Relaxed structures: Fm-3m Al(111) on P-31m Ta2N(11-2-1)

15 cells of Al(111) on 2 of Ta2N(11-2-1), with [2-31] along [2-1-13]; the film is strained by +2.7% and −3.2% in the plane and +0.5% along its normal. The learned potential PET-MAD placed the film on the substrate, for up to three pairs of terminations. DFT then relaxed up to 6 Å on each side of the interface, with the rest of the substrate held and the rest of the film rigid, and the same atoms of each slab alone.

The interface (Al90N30Ta60), relaxed in r2SCAN+rVV10:
180
Lattice="7.2185 0 0 -2.8547 14.152 0 0 0 38.4" pbc="T T F"
N -0.886 6.639 7.119
N -2.313 13.715 7.119
N 4.2 0.532 7.909
Ta 6.345 0.719 7.93
N 6.107 2.861 7.909
N 2.772 7.608 7.909
Ta 4.918 7.795 7.93
N 4.68 9.937 7.909
Ta 0.98 3.062 8.054
Ta 2.986 5.516 8.06
Ta -0.448 10.138 8.054
Ta 1.559 12.592 8.06
Ta 2.053 0.318 8.207
Ta 5.898 5.008 8.205
Ta 0.626 7.394 8.207
Ta 4.47 12.085 8.205
Ta 4.012 2.632 8.351
Ta 2.584 9.708 8.351
N 2.489 3.873 9.257
N 1.062 10.949 9.257
Ta 4.31 0.427 10.221
Ta 6.229 2.77 10.219
Ta 0.961 5.123 10.154
Ta 2.882 7.503 10.221
Ta 4.802 9.846 10.219
Ta -0.466 12.199 10.154
N 2.176 0.179 10.37
N 6.049 4.912 10.37
N 0.749 7.255 10.37
N 4.622 11.988 10.37
Ta 1.995 2.3 10.573
Ta 3.935 4.662 10.573
Ta -1.396 7.052 10.563
Ta 0.567 9.376 10.573
Ta 2.507 11.738 10.573
Ta -2.824 14.128 10.563
N 5.793 1.172 11.566
N 4.365 8.248 11.566
Ta 2.39 0.013 12.535
Ta 4.321 2.372 12.536
Ta 6.251 4.73 12.535
Ta 0.963 7.089 12.535
Ta 2.893 9.448 12.536
Ta 4.824 11.806 12.535
N 2.188 2.147 12.745
N 0.752 9.222 12.729
N 2.691 11.588 12.743
N 4.12 4.505 12.761
Ta 0.055 1.923 12.912
Ta 1.992 4.282 12.883
Ta 3.913 6.645 12.9
Ta -1.384 9 12.907
Ta 0.56 11.359 12.887
Ta 2.492 13.727 12.907
N 0.491 5.494 13.853
N -0.915 12.572 13.862
Ta -0.994 6.709 14.848
Ta -2.393 13.778 14.847
Ta 2.42 1.974 14.89
Ta 4.339 4.34 14.916
Ta 0.932 9.064 14.87
Ta 2.879 11.408 14.887
N 0.263 1.738 15.074
N 4.108 6.486 15.076
N -1.213 8.82 15.084
N 2.714 13.556 15.091
Ta 0.032 3.883 15.175
Ta 1.956 6.257 15.18
Ta 3.866 8.622 15.229
Ta -1.401 10.974 15.184
Ta 0.568 13.341 15.195
Ta 5.337 1.539 15.254
N 3.833 2.769 16.286
N 2.385 9.829 16.258
Ta 0.561 1.66 17.194
Ta 2.342 4.035 17.229
Ta 4.188 6.353 17.237
Ta -1.039 8.718 17.243
Ta 0.873 11.049 17.236
Ta 2.867 13.344 17.236
N 0.218 3.748 17.278
N 2.028 6.124 17.288
N -1.231 10.844 17.279
N 0.75 13.165 17.293
Ta -0.102 5.811 17.432
Ta 1.797 8.175 17.471
Ta 3.904 10.638 17.523
Ta -1.351 12.966 17.459
Ta 3.453 1.109 17.581
Ta 5.358 3.426 17.603
Al 6.453 1.393 19.558
Al 5.666 7.03 19.595
Al 3.619 5.034 19.689
Al 3.143 7.917 19.749
Al 0.385 8.933 19.74
Al 2.291 10.785 19.72
Al 4.256 12.643 19.696
Al 1.864 0.477 19.759
Al 1.47 3.19 19.751
Al 4.055 2.398 19.894
Al 1.065 6.156 19.896
Al 5.032 9.787 19.867
Al -0.268 11.775 19.887
Al 1.665 13.721 19.869
Al 6.211 4.348 19.982
Al 1.94 9.28 22.046
Al 3.39 14.008 22.012
Al 1.051 1.705 22.055
Al 5.693 2.614 22.118
Al 3.091 3.607 22.07
Al 0.514 4.509 22.132
Al 5.119 5.523 22.081
Al 2.543 6.405 22.087
Al -0.08 7.401 22.061
Al 4.544 8.298 22.055
Al -0.668 10.225 22.103
Al 3.946 11.178 22.082
Al 1.355 12.114 22.095
Al -1.258 13.055 22.096
Al 3.638 0.763 22.155
Al 0.648 0.138 24.381
Al 5.27 1.081 24.381
Al 2.673 2.024 24.381
Al 0.077 2.968 24.381
Al 4.699 3.911 24.381
Al 2.102 4.855 24.381
Al -0.494 5.798 24.381
Al 4.128 6.742 24.381
Al 1.531 7.685 24.381
Al -1.065 8.629 24.381
Al 3.557 9.572 24.381
Al 0.961 10.516 24.381
Al -1.636 11.459 24.381
Al 2.986 12.403 24.381
Al 0.39 13.346 24.381
Al 2.188 0.452 26.689
Al 6.81 1.395 26.689
Al 4.214 2.339 26.689
Al 1.617 3.282 26.689
Al 6.239 4.226 26.689
Al 3.643 5.169 26.689
Al 1.046 6.113 26.689
Al 5.669 7.056 26.689
Al 3.072 8 26.689
Al 0.476 8.943 26.689
Al 5.098 9.887 26.689
Al 2.501 10.83 26.689
Al -0.095 11.774 26.689
Al 4.527 12.717 26.689
Al 1.93 13.661 26.689
Al 3.771 0.773 28.989
Al 1.174 1.716 28.989
Al 5.796 2.66 28.989
Al 3.2 3.603 28.989
Al 0.603 4.547 28.989
Al 5.225 5.49 28.989
Al 2.629 6.434 28.989
Al 0.033 7.377 28.989
Al 4.654 8.321 28.989
Al 2.058 9.264 28.989
Al -0.538 10.207 28.989
Al 4.084 11.151 28.989
Al 1.487 12.095 28.989
Al -1.109 13.038 28.989
Al 3.513 13.981 28.989
Al 0.711 0.146 31.312
Al 5.333 1.09 31.312
Al 2.737 2.033 31.312
Al 0.14 2.977 31.312
Al 4.762 3.92 31.312
Al 2.166 4.864 31.312
Al -0.431 5.807 31.312
Al 4.191 6.751 31.312
Al 1.595 7.694 31.312
Al -1.002 8.637 31.312
Al 3.62 9.581 31.312
Al 1.024 10.524 31.312
Al -1.573 11.468 31.312
Al 3.049 12.411 31.312
Al 0.453 13.355 31.312

The strained slab of Fm-3m Al(111) alone (Al90), relaxed in r2SCAN+rVV10:
90
Lattice="7.2185 0 0 -2.8547 14.152 0 0 0 25.6" pbc="T T F"
Al 2.011 0.398 7.061
Al 6.633 1.341 7.061
Al 4.037 2.285 7.061
Al 1.44 3.228 7.061
Al 6.063 4.172 7.061
Al 3.466 5.115 7.061
Al 0.87 6.059 7.061
Al 5.492 7.002 7.061
Al 2.895 7.946 7.061
Al 0.299 8.889 7.061
Al 4.921 9.833 7.061
Al 2.324 10.776 7.061
Al -0.272 11.72 7.061
Al 4.35 12.663 7.061
Al 1.753 13.607 7.061
Al 3.592 0.701 9.351
Al 0.996 1.644 9.351
Al 5.618 2.588 9.351
Al 3.022 3.531 9.351
Al 0.425 4.475 9.351
Al 5.047 5.418 9.351
Al 2.451 6.362 9.351
Al -0.146 7.305 9.351
Al 4.476 8.249 9.351
Al 1.88 9.192 9.351
Al -0.717 10.136 9.351
Al 3.905 11.079 9.351
Al 1.309 12.022 9.351
Al -1.288 12.966 9.351
Al 3.334 13.909 9.351
Al 0.538 0.076 11.645
Al 5.161 1.02 11.645
Al 2.564 1.963 11.645
Al -0.032 2.906 11.645
Al 4.59 3.85 11.645
Al 1.993 4.793 11.645
Al -0.603 5.737 11.645
Al 4.019 6.68 11.645
Al 1.422 7.624 11.645
Al -1.174 8.567 11.645
Al 3.448 9.511 11.645
Al 0.851 10.454 11.645
Al -1.745 11.398 11.645
Al 2.877 12.341 11.645
Al 0.28 13.285 11.645
Al 2.079 0.391 13.953
Al 6.701 1.334 13.953
Al 4.105 2.277 13.953
Al 1.508 3.221 13.953
Al 6.13 4.165 13.953
Al 3.534 5.108 13.953
Al 0.937 6.051 13.953
Al 5.559 6.995 13.953
Al 2.963 7.938 13.953
Al 0.366 8.882 13.953
Al 4.988 9.825 13.953
Al 2.392 10.769 13.953
Al -0.205 11.712 13.953
Al 4.418 12.656 13.953
Al 1.821 13.599 13.953
Al 3.662 0.712 16.253
Al 1.065 1.655 16.253
Al 5.687 2.598 16.253
Al 3.091 3.542 16.253
Al 0.494 4.485 16.253
Al 5.116 5.429 16.253
Al 2.52 6.372 16.253
Al -0.077 7.316 16.253
Al 4.545 8.259 16.253
Al 1.949 9.203 16.253
Al -0.648 10.146 16.253
Al 3.974 11.09 16.253
Al 1.378 12.033 16.253
Al -1.219 12.976 16.253
Al 3.403 13.92 16.253
Al 0.602 0.085 18.576
Al 5.224 1.028 18.576
Al 2.627 1.972 18.576
Al 0.031 2.915 18.576
Al 4.653 3.859 18.576
Al 2.057 4.802 18.576
Al -0.54 5.746 18.576
Al 4.082 6.689 18.576
Al 1.486 7.633 18.576
Al -1.111 8.576 18.576
Al 3.511 9.52 18.576
Al 0.915 10.463 18.576
Al -1.682 11.406 18.576
Al 2.94 12.35 18.576
Al 0.344 13.293 18.576

The interface (Al90N30Ta60), relaxed in r2SCAN+rVV10:
180
Lattice="7.2185 0 0 -2.8547 14.152 0 0 0 38.4" pbc="T T F"
N 4.205 0.494 7.506
N 6.146 2.866 7.501
Ta 1.016 3.058 7.549
N 2.778 7.57 7.506
N 4.719 9.942 7.501
Ta -0.412 10.134 7.549
Ta 6.331 0.732 7.649
Ta 2.999 5.482 7.552
Ta 4.903 7.808 7.649
Ta 1.572 12.558 7.552
Ta 2.052 0.359 7.848
Ta 5.851 5.004 7.847
Ta 0.624 7.435 7.848
Ta 4.424 12.08 7.847
Ta 4.027 2.621 7.924
Ta 2.599 9.697 7.924
N 2.494 3.872 8.811
N 1.066 10.948 8.811
Ta 4.319 0.408 9.799
Ta 6.248 2.764 9.794
Ta 0.988 5.1 9.761
Ta 2.892 7.484 9.799
Ta 4.821 9.84 9.794
Ta -0.439 12.176 9.761
N 2.18 0.165 9.934
N 6.062 4.912 9.932
N 0.753 7.241 9.934
N 4.635 11.988 9.932
Ta 2.003 2.311 10.156
Ta 3.925 4.654 10.158
Ta -1.385 7.043 10.163
Ta 0.576 9.387 10.156
Ta 2.498 11.73 10.158
Ta -2.813 14.119 10.163
N 5.793 1.171 11.142
N 4.366 8.247 11.142
Ta 2.39 0.013 12.111
Ta 4.321 2.372 12.111
Ta 6.251 4.73 12.111
Ta 0.963 7.089 12.111
Ta 2.893 9.448 12.111
Ta 4.824 11.806 12.111
N 2.182 2.153 12.296
N 4.112 4.511 12.296
N 0.755 9.229 12.296
N 2.685 11.588 12.296
Ta 0.043 1.934 12.482
Ta 1.974 4.293 12.481
Ta 3.904 6.651 12.482
Ta -1.384 9.01 12.482
Ta 0.546 11.368 12.481
Ta 2.477 13.727 12.482
N 0.481 5.506 13.426
N -0.933 12.591 13.438
Ta -1 6.724 14.429
Ta 0.926 9.09 14.448
Ta -2.408 13.793 14.446
Ta 2.411 1.992 14.459
Ta 4.32 4.343 14.47
Ta 2.865 11.431 14.47
N 0.258 1.768 14.636
N 4.091 6.493 14.625
N -1.217 8.853 14.639
N 2.698 13.567 14.677
Ta 5.33 1.547 14.831
Ta 0.018 3.904 14.756
Ta 1.949 6.254 14.752
Ta 3.854 8.641 14.816
Ta -1.413 11.003 14.767
Ta 0.555 13.361 14.774
N 3.847 2.784 15.841
N 2.366 9.853 15.846
Ta 0.482 1.683 16.767
N 0.254 3.785 16.831
Ta 2.352 4.024 16.826
N 2.042 6.106 16.848
Ta 4.165 6.401 16.764
Ta -1.062 8.76 16.782
Ta 0.852 11.081 16.822
N -1.249 10.891 16.855
N 0.73 13.172 16.855
Ta 2.844 13.398 16.864
Ta 1.765 8.164 17.042
Ta -0.098 5.875 17.054
Ta 3.873 10.68 17.118
Ta -1.374 13.023 17.069
Ta 3.456 1.14 17.156
Ta 5.375 3.516 17.167
N 5.668 7.12 17.862
N 0.033 0.158 18.138
Al 6.359 1.7 19.215
Al 1.796 0.741 19.335
Al 0.343 9.32 19.313
Al 2.241 11.207 19.333
Al 3.872 2.691 19.419
Al 1.264 3.566 19.389
Al 3.376 5.35 19.39
Al 2.956 8.373 19.425
Al 4.247 12.86 19.399
Al -0.327 12.045 19.537
Al 1.573 14.002 19.531
Al 6.008 4.612 19.603
Al 0.905 6.572 19.576
Al 4.946 10.132 19.573
Al 5.453 7.39 19.652
Al 6.092 0.206 21.668
Al 0.895 2.038 21.657
Al 5.535 2.977 21.747
Al 2.939 3.922 21.701
Al 1.82 9.643 21.659
Al -1.388 13.423 21.707
Al 3.49 1.132 21.774
Al 0.375 4.858 21.773
Al 4.976 5.814 21.771
Al 2.41 6.76 21.753
Al -0.182 7.756 21.768
Al 4.4 8.663 21.785
Al -0.775 10.565 21.771
Al 3.83 11.513 21.753
Al 1.226 12.46 21.76
Al 0.52 0.489 24.04
Al 5.142 1.432 24.04
Al 2.545 2.376 24.04
Al -0.051 3.319 24.04
Al 4.571 4.262 24.04
Al 1.974 5.206 24.04
Al -0.622 6.149 24.04
Al 4 7.093 24.04
Al 1.403 8.036 24.04
Al -1.193 8.98 24.04
Al 3.429 9.923 24.04
Al 0.832 10.867 24.04
Al -1.764 11.81 24.04
Al 2.858 12.754 24.04
Al 0.261 13.697 24.04
Al 2.06 0.803 26.348
Al 6.682 1.746 26.348
Al 4.086 2.69 26.348
Al 1.489 3.633 26.348
Al 6.111 4.577 26.348
Al 3.515 5.52 26.348
Al 0.918 6.464 26.348
Al 5.541 7.407 26.348
Al 2.944 8.351 26.348
Al 0.347 9.294 26.348
Al 4.97 10.238 26.348
Al 2.373 11.181 26.348
Al -0.224 12.125 26.348
Al 4.399 13.068 26.348
Al 1.802 14.012 26.348
Al 6.239 0.18 28.647
Al 3.643 1.124 28.647
Al 1.046 2.067 28.647
Al 5.668 3.011 28.647
Al 3.072 3.954 28.647
Al 0.475 4.898 28.647
Al 5.097 5.841 28.647
Al 2.501 6.785 28.647
Al -0.096 7.728 28.647
Al 4.526 8.672 28.647
Al 1.93 9.615 28.647
Al -0.667 10.559 28.647
Al 3.955 11.502 28.647
Al 1.359 12.445 28.647
Al -1.237 13.389 28.647
Al 0.583 0.497 30.971
Al 5.205 1.441 30.971
Al 2.609 2.384 30.971
Al 0.012 3.328 30.971
Al 4.634 4.271 30.971
Al 2.038 5.215 30.971
Al -0.559 6.158 30.971
Al 4.063 7.102 30.971
Al 1.467 8.045 30.971
Al -1.13 8.989 30.971
Al 3.492 9.932 30.971
Al 0.896 10.876 30.971
Al -1.701 11.819 30.971
Al 2.921 12.762 30.971
Al 0.325 13.706 30.971
